Relaxed surfaces of Hf4TeO10 (P21)

Miller indices refer to the conventional cell with roughly a = 13.3 Å, b = 5.2 Å, c = 5.3 Å, beta = 91.2°. A slab's termination, or an adsorbate's site, needn't be the most stable one. Unless it was free, the lattice is the bulk crystal's, which may come from another functional.

A (100) slab (8 Hf, 20 O and 2 Te atoms), relaxed in r2SCAN:
30
Lattice="5.2187 0 0 0 5.3405 0 0 0 27.4647" pbc="T T F"
Te 2.99 1.56 7.6
O 4.514 0.749 8.228
O 3.298 3.269 8.22
O 1.896 1.301 9.118
O 0.844 4.066 9.217
Hf 0.205 0.407 10.072
Hf 2.336 3.262 10.16
O 3.855 4.518 10.924
O 3.965 1.814 10.975
O 1.262 1.961 11.436
O 1.348 4.65 11.594
Hf 4.986 3.244 12.327
Hf 2.83 0.624 12.364
O 3.45 2.396 13.386
O 4.332 5.012 13.363
O 1.723 0.617 14.102
O 0.841 3.233 14.079
Hf 2.376 2.385 15.137
Hf 0.221 5.005 15.101
O 3.958 0.979 15.87
O 3.872 3.667 16.029
O 1.246 1.11 16.54
O 1.356 3.815 16.49
Hf 4.945 2.366 17.305
Hf 2.814 5.222 17.393
O 3.454 1.563 18.247
O 4.505 4.328 18.347
O 0.689 2.359 19.244
O 1.904 4.88 19.237
Te 0.381 4.069 19.864

A (21-1) slab (32 Hf, 80 O and 8 Te atoms), relaxed in r2SCAN with the first 50 atoms held:
120
Lattice="7.467 0 0 0.2753 15.2756 0 0 0 27.8143" pbc="T T F"
O 1.673 4.149 11.558
O 5.296 3.599 11.734
Hf 4.46 12.199 11.743
O 6.108 11.126 11.879
Hf 7.391 2.835 11.996
Hf 0.351 12.293 11.965
O 1.618 1.685 12.093
O 4.985 7.768 12.165
Hf 3.329 2.963 12.256
Te 2.827 9.478 12.253
O 1.239 10.491 12.313
Hf 2.643 15.064 12.281
O 4.098 1.059 12.433
Hf 5.588 5.693 12.522
Te 6.53 8.763 12.626
Hf 6.095 15.245 12.564
Hf 1.624 5.906 12.839
O 7.312 6.972 12.811
O 0.695 14.395 12.873
O 4.31 13.864 13.037
O 3.643 5.089 13.09
O 7.253 4.56 13.258
O 3.756 10.786 13.262
O 6.633 1.702 13.525
O 2.316 7.589 13.829
O 7.355 12.363 13.985
O 2.943 2.941 14.261
O 6.013 8.818 14.437
O 2.265 0.138 14.497
O 6.151 14.87 14.684
O 5.492 5.998 14.801
O 1.649 5.448 14.976
Hf 0.812 14.048 14.986
O 2.461 12.974 15.122
Hf 3.744 4.684 15.238
Hf 4.17 14.142 15.208
O 5.438 3.534 15.335
O 1.338 9.617 15.407
Hf 6.187 1.637 15.524
Hf 7.149 4.811 15.498
Te 6.647 11.327 15.495
O 5.059 12.34 15.556
O 0.45 2.908 15.675
Hf 2.172 1.818 15.806
Hf 1.941 7.541 15.764
Te 2.883 10.612 15.869
O 4.239 0.968 16.116
Hf 5.443 7.755 16.081
O 3.665 8.82 16.054
O 0.387 0.437 16.28
O 7.181 8.741 7.389
O 5.705 5.909 7.843
O 6.093 11.695 7.938
O 3.062 14.574 7.858
O 4.468 8.718 8.023
O 2.47 11.349 8.333
O 1.49 1.981 8.397
O 5.323 2.439 8.428
Te 6.053 7.713 8.558
Hf 0.39 10.286 8.656
O 5.598 15.209 8.729
Hf 3.473 0.935 8.791
Hf 4.454 10.628 8.771
Hf 6.937 1.299 9.039
O 1.015 5.725 8.954
O 0.558 14.533 8.971
Hf 6.328 13.356 9.135
Hf 5.41 4.448 9.242
O 3.48 4.917 9.21
Hf 2.325 13.354 9.204
Te 2.334 7.022 9.301
Hf 1.817 3.75 9.447
O 1.377 8.728 9.534
O 6.221 9.811 9.669
O 4.405 12.619 9.708
O 0.448 12.096 9.842
O 7.287 3.288 9.899
O 3.259 2.522 10.185
O 3.119 15.083 10.32
O 5.943 5.784 10.609
O 3.659 10.413 10.733
O 6.643 1.059 11.007
O 2.29 6.828 11.175
O 6.194 13.596 11.263
O 2.343 12.993 11.463
O 7.443 6.931 16.35
O 3.628 6.401 16.545
O 7.58 12.661 16.455
O 2.939 3.608 16.823
O 5.852 9.481 17.185
O 3.854 14.132 17.394
O 6.74 4.742 17.504
O 6.124 1.997 17.64
O 2.583 10.638 17.795
O 2.304 1.421 17.905
O 1.831 7.739 17.957
O 5.503 7.187 18.233
Hf 4.474 0.727 18.3
Hf 0.272 0.8 18.378
Hf 7.53 6.382 18.604
Hf 3.528 6.605 18.59
O 7.46 10.737 18.72
Hf 2.575 3.397 18.762
O 1.837 5.36 18.869
O 1.373 14.188 18.903
Te 3.078 13.478 19.017
O 6.389 15.12 18.953
Hf 6.057 3.683 19.059
O 4.237 4.798 19.057
Hf 5.752 9.148 19.083
Hf 1.801 9.405 19.158
O 0.541 2.647 19.338
O 4.274 2.402 19.441
O 7.482 8.249 19.612
O 3.689 8.538 19.572
O 3.828 14.912 19.899
O 6.8 5.231 20.018
Te 7.35 11.592 20.391
O 5.82 10.545 20.697
O 1.407 10.567 20.878

A (101) slab (24 Hf, 60 O and 6 Te atoms), relaxed in r2SCAN with the first 43 atoms held:
90
Lattice="5.2187 0 0 0 14.2515 0 0 0 30.6175" pbc="T T F"
O 3.549 12.399 12.039
O 0.867 2.757 12.106
O 3.886 6.147 12.099
O 1.361 5.624 12.473
Hf 4.997 13.654 12.503
O 4.388 9.102 12.593
Hf 0.212 7.402 13.019
Te 2.882 10.166 12.98
O 3.89 1.113 13.172
O 0.713 11.836 13.291
O 1.37 0.725 13.511
O 4.342 4.064 13.488
O 1.816 8.612 13.533
Hf 2.834 5.346 13.989
Hf 0.225 2.443 14.124
O 1.733 3.725 14.625
O 3.979 7.064 14.602
O 4.425 13.428 14.58
O 3.323 10.204 14.823
O 1.281 6.677 14.941
Hf 2.822 0.387 15.094
Te 0.273 11.874 15.133
O 1.779 12.939 15.52
O 3.97 2.165 15.64
Hf 2.388 8.386 15.61
O 1.277 1.642 16.014
O 3.476 5.032 16.007
O 0.94 9.642 16.075
Hf 5.007 6.324 16.438
Hf 2.398 3.412 16.648
O 3.549 0.094 17.012
O 0.867 4.705 17.079
O 3.886 8.094 17.072
O 1.361 7.571 17.446
Hf 4.997 1.35 17.476
O 4.388 11.049 17.566
Hf 0.212 9.349 17.992
Te 2.882 12.113 17.953
O 3.89 3.06 18.145
O 0.713 13.784 18.263
O 1.37 2.672 18.484
O 4.342 6.011 18.461
O 1.816 10.56 18.506
O 4.667 6.736 7.298
O 1.819 3.964 7.547
Te 3.572 8.105 7.939
Hf 0.684 5.363 8.245
O 5.202 9.466 8.198
O 4.361 1.917 8.333
O 2.058 6.777 8.509
O 1.71 13.589 8.575
Hf 3.029 3.21 8.982
Hf 0.315 0.561 9.248
O 4.471 11.979 9.288
O 4.263 4.85 9.436
O 1.659 1.903 9.732
O 3.756 7.992 9.808
Te 0.01 10.304 9.89
O 1.799 10.92 9.96
O 1.473 4.83 10.079
Hf 2.732 12.738 10.054
O 3.96 0.221 10.619
Hf 2.434 6.592 10.644
O 3.548 3.043 11.05
O 1.044 7.804 11.135
O 1.277 13.971 11.106
Hf 5.068 4.381 11.458
Hf 2.418 1.483 11.714
Hf 2.83 7.276 18.906
Hf 0.17 4.351 19.085
O 4.399 1.122 19.511
O 3.953 8.98 19.476
O 1.589 5.776 19.561
O 3.531 12.084 19.736
Hf 2.825 2.141 20.059
O 1.256 8.763 20.086
Te 0.32 13.649 20.208
O 3.729 4.129 20.487
O 1.767 0.537 20.585
Hf 2.504 10.473 20.555
O 3.427 6.96 20.919
O 1.153 11.857 20.885
O 1.011 3.824 21.163
Hf 4.85 8.278 21.305
Hf 2.085 5.615 21.6
O 3.541 2.027 21.996
O 3.708 9.721 21.992
Hf 4.471 3.626 22.251
O 0.696 6.825 22.254
O 3.212 4.855 23.062

A (21-1) slab (32 Hf, 80 O and 8 Te atoms), relaxed in r2SCAN with the first 53 atoms held:
120
Lattice="7.467 0 0 0.2753 15.2756 0 0 0 28.5783" pbc="T T F"
O 5.492 5.998 11.714
O 1.649 5.448 11.89
Hf 0.812 14.048 11.899
O 2.461 12.974 12.035
Hf 4.17 14.142 12.121
O 5.438 3.534 12.248
Hf 3.744 4.684 12.152
O 1.338 9.617 12.321
Hf 6.187 1.637 12.437
Hf 7.149 4.811 12.412
Te 6.647 11.327 12.409
O 5.059 12.34 12.469
O 0.45 2.908 12.589
Hf 2.172 1.818 12.72
Hf 1.941 7.541 12.678
Te 2.883 10.612 12.782
O 4.239 0.968 13.029
Hf 5.443 7.755 12.995
O 3.665 8.82 12.967
O 0.387 0.437 13.193
O 7.463 6.938 13.246
O 3.606 6.409 13.414
O 7.576 12.634 13.417
O 2.986 3.55 13.681
O 6.135 9.437 13.985
O 3.708 14.212 14.141
O 6.763 4.79 14.417
O 2.365 10.666 14.593
O 6.085 1.986 14.653
O 2.228 1.443 14.84
O 1.845 7.847 14.957
Hf 4.357 0.621 15.141
O 5.468 7.296 15.132
O 6.281 14.823 15.278
Hf 0.248 0.715 15.363
Hf 7.564 6.532 15.394
O 1.79 5.383 15.491
O 5.157 11.465 15.563
Hf 2.539 3.485 15.68
Hf 3.501 6.66 15.654
Te 2.999 13.176 15.651
O 1.411 14.189 15.712
O 4.27 4.757 15.831
Hf 5.76 9.39 15.92
Hf 5.992 3.667 15.962
Te 6.702 12.461 16.024
Hf 1.796 9.603 16.237
O 7.485 10.669 16.21
O 0.592 2.817 16.272
O 4.207 2.285 16.435
O 3.816 8.787 16.488
O 7.425 8.258 16.657
O 3.928 14.483 16.66
O 3.675 11.073 7.108
O 6.699 4.837 7.827
O 0.893 11.027 7.836
O 6.582 1.386 7.876
O 2.838 13.85 7.852
Te 2.507 10.107 8.18
O 6.041 13.703 8.157
Hf 4.267 12.585 8.513
O 1.76 4.261 8.561
Hf 7.31 3.049 8.72
O 1.632 1.758 8.811
O 4.903 7.506 8.874
Hf 7.394 12.431 8.919
O 5.18 3.491 9.113
O 4.051 1.056 9.222
O 5.82 11.327 9.154
Hf 5.916 0.279 9.286
Hf 3.251 3.036 9.265
Hf 5.658 5.488 9.321
Hf 2.594 15.19 9.253
O 7.366 7.025 9.427
Te 6.307 8.617 9.387
O 2.962 11.194 9.638
O 0.687 14.338 9.758
Hf 1.57 5.835 9.879
O 3.584 5.173 10.079
O 4.13 13.848 10.092
O 7.312 4.61 10.333
O 6.736 1.765 10.458
O 2.208 7.58 10.741
O 7.52 12.253 10.94
O 2.926 2.936 11.213
O 5.946 8.744 11.228
O 2.211 0.158 11.438
O 6.167 14.877 11.604
O 6.763 5.462 16.976
O 2.35 11.345 17.377
O 7.394 0.685 17.55
O 3.035 6.6 17.646
O 2.459 3.853 17.79
O 6.277 12.452 17.919
O 6.112 3.285 18.059
O 5.648 9.625 18.077
O 1.83 9.07 18.358
Hf 0.793 2.571 18.459
Hf 4.08 2.681 18.53
Hf 7.358 8.464 18.739
Hf 3.844 8.224 18.768
Hf 6.375 5.264 18.913
O 4.889 0.803 18.97
O 5.639 7.233 18.965
O 2.45 1.731 19.129
Te 6.56 0.029 19.16
Hf 2.381 5.526 19.206
O 0.568 6.664 19.234
Hf 2.157 11.098 19.272
Hf 5.615 11.177 19.281
O 4.352 4.53 19.475
O 0.604 4.259 19.585
O 4.016 12.458 19.573
O 3.852 10.023 19.821
O 7.462 10.34 19.791
Te 3.024 14.173 19.819
O 1.511 12.909 19.901
O 7.349 1.451 20.032
O 3.132 7.069 20.168
O 3.45 14.432 21.527

A (111) slab (24 Hf, 60 O and 6 Te atoms), relaxed in r2SCAN with the first 34 atoms held:
90
Lattice="7.467 0 0 3.7505 13.7584 0 0 0 25.78" pbc="T T F"
O 3.535 6.796 10.986
O 2.316 2.545 11.1
Te 6.53 4.226 11.08
Te 2.827 4.995 11.321
O 7.957 8.528 11.376
O 4.342 9.019 11.636
Hf 6.29 9.911 11.69
O 10.513 11.726 11.72
Hf 9.742 9.839 12.019
O 8.706 5.669 12.08
O 6.108 6.425 12.222
O 7.356 13.58 12.155
O 7.463 0.315 12.41
Hf 1.941 1.143 12.435
O 6.013 2.984 12.399
O 8.02 10.703 12.696
Hf 5.443 1.07 12.81
Hf 4.46 7.28 12.884
O 5.541 11.386 12.898
O 3.756 5.207 12.959
Hf 7.818 7.19 13.108
O 2.331 8.075 13.252
O 3.665 1.843 13.544
O 6.188 8.591 13.505
Hf 3.847 12.267 13.643
O 1.338 2.863 13.65
O 3.089 10.385 13.923
Hf 7.252 12.174 13.917
O 9.219 12.993 13.998
O 5.595 13.506 14.263
O 7.355 5.811 14.586
O 6.135 1.56 14.7
Te 2.883 3.241 14.68
Te 6.647 4.01 14.921
Te 6.41 5.568 7.521
O 5.959 3.774 7.744
O 4.116 9.568 7.852
O 4.837 6.455 8.065
O 7.978 9.824 8.067
O 6.67 12.494 8.105
O 1.719 3.719 8.292
Hf 9.906 10.68 8.424
O 2.234 7.481 8.498
Hf 5.901 10.771 8.525
O 7.178 0.935 8.616
O 3.682 1.353 8.824
Hf 5.577 2.135 8.998
O 7.274 6.25 9.055
O 4.141 11.735 9.055
Hf 1.638 2.139 9.168
Hf 4.014 7.916 9.19
Hf 8.057 8.192 9.318
O 9.182 12.343 9.264
O 6.002 8.871 9.607
Hf 7.394 13.268 9.849
O 9.82 9.518 9.973
O 7.28 2.772 10.141
O 4.922 3.837 10.187
O 6.654 11.313 10.331
Hf 10.909 13.251 10.253
O 1.658 0.126 10.455
O 5.46 0.76 10.67
O 4.274 7.513 15.017
O 8.169 8.077 15.23
Hf 2.663 8.944 15.286
O 6.901 10.784 15.327
O 4.998 4.727 15.369
O 3.675 12.628 15.709
Hf 6.122 8.885 15.822
O 2.413 2.04 16.075
O 2.295 5.203 16.08
O 7.565 13.259 16.108
Hf 5.808 0.377 16.226
Hf 1.715 0.162 16.293
O 4.344 9.728 16.388
Hf 8.223 6.498 16.464
O 9.388 10.397 16.493
Hf 4.058 6.147 16.573
O 6.206 7.003 16.819
O 7.195 4.271 16.899
O 2.502 7.471 17.053
Hf 7.647 11.361 17.145
O 7.533 0.887 17.162
O 5.098 2.187 17.22
Hf 3.606 11.436 17.254
O 6.917 9.586 17.541
O 5.549 12.219 17.572
O 9.42 12.435 17.885
O 4.65 4.845 18.135
Te 5.934 3.495 18.205

A (210) slab (24 Hf, 60 O and 6 Te atoms), relaxed in r2SCAN with the first 33 atoms held:
90
Lattice="5.3405 0 0 0.1441 16.8832 0 0 0 27.0167" pbc="T T F"
Hf 5.019 8.147 11.313
O 4.483 2.592 11.602
O 1.808 2.581 11.711
Hf 0.61 4.37 11.662
O 1.51 11.864 11.827
O 0.612 6.42 11.873
Hf 0.457 0.982 12.301
Hf 2.4 10.184 12.347
O 4.263 16.652 12.272
O 4.252 11.298 12.495
O 2.375 4.782 12.803
Te 1.573 14.181 12.799
Hf 2.382 6.818 13.032
O 1.145 8.624 13.026
O 1.521 16.136 12.98
O 3.821 8.521 13.063
Hf 3.247 3.013 13.359
O 5.017 4.233 13.473
O 3.302 14.409 13.539
O 1.982 1.404 13.992
Hf 3.373 16.543 14.029
O 4.64 1.417 14.104
O 2.471 11.162 14.305
Te 4.2 11.934 14.352
O 0.824 13.918 14.509
O 3.646 6.582 14.745
O 0.988 6.47 14.758
Hf 5.172 8.325 14.756
O 4.949 10.335 15.011
O 3.254 3.715 15.283
Hf 5.019 4.921 15.415
O 4.627 16.249 15.704
Hf 0.61 1.144 15.764
O 1.223 9.331 7.328
O 4.707 5.846 7.625
O 1.926 5.748 7.68
Hf 0.806 7.451 7.786
O 4.367 2.944 8.201
Hf 0.542 4.265 8.37
O 3.554 14.455 8.357
O 1.614 2.498 8.524
Te 1.313 0.459 8.594
O 0.976 15.238 8.778
O 0.909 11.632 8.899
O 2.325 7.894 9.026
Hf 2.182 10.044 8.981
Hf 3.352 6.156 9.202
O 3.401 11.748 9.18
Hf 1.989 13.411 9.237
O 3.024 0.591 9.386
O 4.97 7.61 9.367
Hf 3.282 2.726 9.787
O 2.056 4.541 9.929
Te 4.441 15.129 9.89
O 4.732 4.659 10.025
O 0.463 0.596 10.252
O 5.403 13.513 10.372
Hf 5.002 11.47 10.527
O 0.944 9.705 10.635
O 3.613 9.729 10.669
O 2.846 14.169 10.84
O 3.343 6.837 11.248
O 1.564 8.638 15.883
O 1.911 16.287 15.854
O 0.568 3.203 16.094
O 4.054 13.333 16.26
Hf 2.403 6.99 16.418
Hf 0.531 14.63 16.403
O 4.347 8.059 16.78
O 2.384 1.583 16.991
Te 1.588 10.832 17.033
Hf 2.352 3.561 17.134
O 3.79 5.287 17.13
O 1.112 5.418 17.146
O 1.266 12.808 17.212
O 5.064 0.999 17.592
Hf 3.341 16.554 17.556
Hf 3.219 13.379 17.945
O 2.025 15.027 17.964
O 4.582 14.962 18.11
O 0.452 10.123 18.306
O 3.028 11.32 18.273
O 2.499 7.595 18.408
Hf 5.104 5.057 18.614
Te 4.166 8.484 18.669
O 3.676 3.476 18.85
O 0.905 3.436 19.043
Hf 4.757 1.888 19.227
O 3.342 0.583 19.445
O 4.994 6.869 19.392

A (21-2) slab (40 Hf, 100 O and 10 Te atoms), relaxed in r2SCAN with the first 61 atoms held:
150
Lattice="11.7244 0 0 2.4983 14.1401 0 0 0 27.6336" pbc="T T F"
Te 12.242 9.139 11.641
Hf 5.963 3.194 11.827
O 2.857 7.721 11.962
Hf 13.502 12.07 12.03
O 7.534 4.75 12.122
O 1.752 4.788 12.057
Hf 3.657 5.694 12.187
O 7.723 2.239 12.263
O 7.683 7.629 12.33
O 9.274 13.599 12.281
O 3.335 13.683 12.277
Hf 8.68 0.433 12.398
O 3.472 11.178 12.5
O 1.103 2.4 12.651
O 11.619 6.952 12.71
O 8.522 11.323 12.803
O 5 1.727 12.885
Te 4.037 8.78 12.999
Hf 9.099 3.646 13.108
O 12.638 10.337 13.054
O 10.078 1.839 13.237
O 5.211 4.638 13.22
O 5.01 7.082 13.155
O 11.007 4.579 13.292
Hf 4.885 12.491 13.256
O 12.74 13.447 13.441
O 6.792 13.515 13.456
Hf 6.857 6.23 13.563
O 5.914 10.765 13.597
Hf 11.846 0.939 13.722
Te 7.596 9.96 13.872
Hf 1.317 4.015 14.058
O 9.936 8.542 14.193
O 8.831 5.609 14.288
Hf 8.856 12.891 14.261
O 2.888 5.571 14.353
Hf 10.736 6.515 14.418
O 2.13 0.28 14.512
O 7.915 0.364 14.508
O 3.077 3.06 14.494
Hf 4.034 1.254 14.629
O 3.038 8.45 14.561
O 10.55 11.999 14.731
O 8.181 3.221 14.882
O 6.973 7.773 14.941
O 3.876 12.144 15.034
O 12.079 2.548 15.116
Te 11.116 9.601 15.23
Hf 4.453 4.467 15.339
O 7.992 11.158 15.285
O 12.089 7.902 15.386
O 5.432 2.659 15.468
O 6.361 5.4 15.523
O 12.289 5.458 15.451
Hf 11.963 13.312 15.487
O 5.595 0.128 15.672
O 11.372 0.195 15.687
Hf 2.211 7.051 15.794
O 12.993 11.586 15.828
Hf 7.2 1.76 15.953
Te 2.95 10.781 16.103
O 11.121 3.424 7.696
O 5.403 3.006 7.879
O 6.13 10.141 8.129
O 12.637 11.94 8.09
O 10.435 0.757 8.174
Te 11.596 5.188 8.248
O 3.34 9.527 8.262
O 7.598 0.165 8.514
O 9.762 5.507 8.622
Hf 6.826 2.009 8.785
Te 4.98 8.791 8.79
O 8.562 2.996 8.94
Hf 2.487 11.279 8.92
O 2.683 3.593 8.96
O 4.362 12.283 9.014
Hf 11.859 13.6 9.079
Hf 4.452 4.265 9.212
Hf 10.585 2.329 9.324
O 7.417 6.709 9.714
O 11.989 6.5 9.772
Hf 6.371 11.301 9.83
O 0.7 1.453 9.945
O 12.043 3.976 9.935
O 6.437 3.97 9.977
Hf 8.384 4.788 9.996
O 7.893 12.769 10.112
O 13.88 12.895 10.207
O 4.26 6.001 10.29
Hf 4.038 13.827 10.314
O 5.825 1.512 10.445
O 7.945 10.282 10.445
O 5.124 9.647 10.483
O 9.556 0.887 10.647
O 13.33 10.433 10.569
Hf 1.996 2.903 10.725
Te 8.582 7.822 10.673
O 3.06 1.028 10.784
O 9.853 3.811 11.078
Hf 9.413 11.687 11.07
O 11.316 12.577 11.083
O 3.992 3.631 11.163
O 9.537 6.252 11.199
Hf 11.434 5.414 11.345
O 10.553 9.902 11.251
O 5.619 12.635 11.291
Hf 4.763 0.129 11.472
Hf 8.349 4.779 16.243
O 9.996 6.363 16.435
Hf 4.247 13.687 16.54
O 3.348 1.144 16.628
O 9.128 1.123 16.704
O 4.214 6.447 16.67
Hf 6.176 7.333 16.672
O 10.067 3.853 16.935
O 5.282 9.165 16.937
O 10.222 9.216 16.93
Hf 11.125 1.929 17.001
O 3.538 3.95 17.105
O 7.287 3.424 17.334
O 2.042 8.592 17.321
Hf 11.542 5.164 17.36
O 5.87 12.884 17.411
O 11.051 12.911 17.415
O 3.334 11.97 17.49
Hf 4.839 0.045 17.648
O 7.776 6.295 17.553
O 0.734 3.476 17.726
O 1.701 6.059 17.668
O 1.109 0.972 17.804
O 6.718 1.039 17.843
Hf 9.351 7.647 17.805
O 7.602 8.665 17.954
Te 6.447 10.346 17.976
Hf 2.549 2.492 18.122
O 8.438 12.586 18.51
Hf 3.653 5.329 18.738
O 11.11 6.902 18.745
Hf 1.413 7.627 18.835
Te 10.186 12.039 18.821
Hf 8.634 0.958 18.85
O 10.42 1.612 18.876
O 4.428 1.656 18.892
Hf 6.144 2.906 18.912
O 5.461 4.75 19.196
O 2.736 3.847 19.564
O 5.77 10.151 19.611
O 2.91 6.947 19.77
O 7.641 2.29 19.953
O 10.779 13.386 19.967
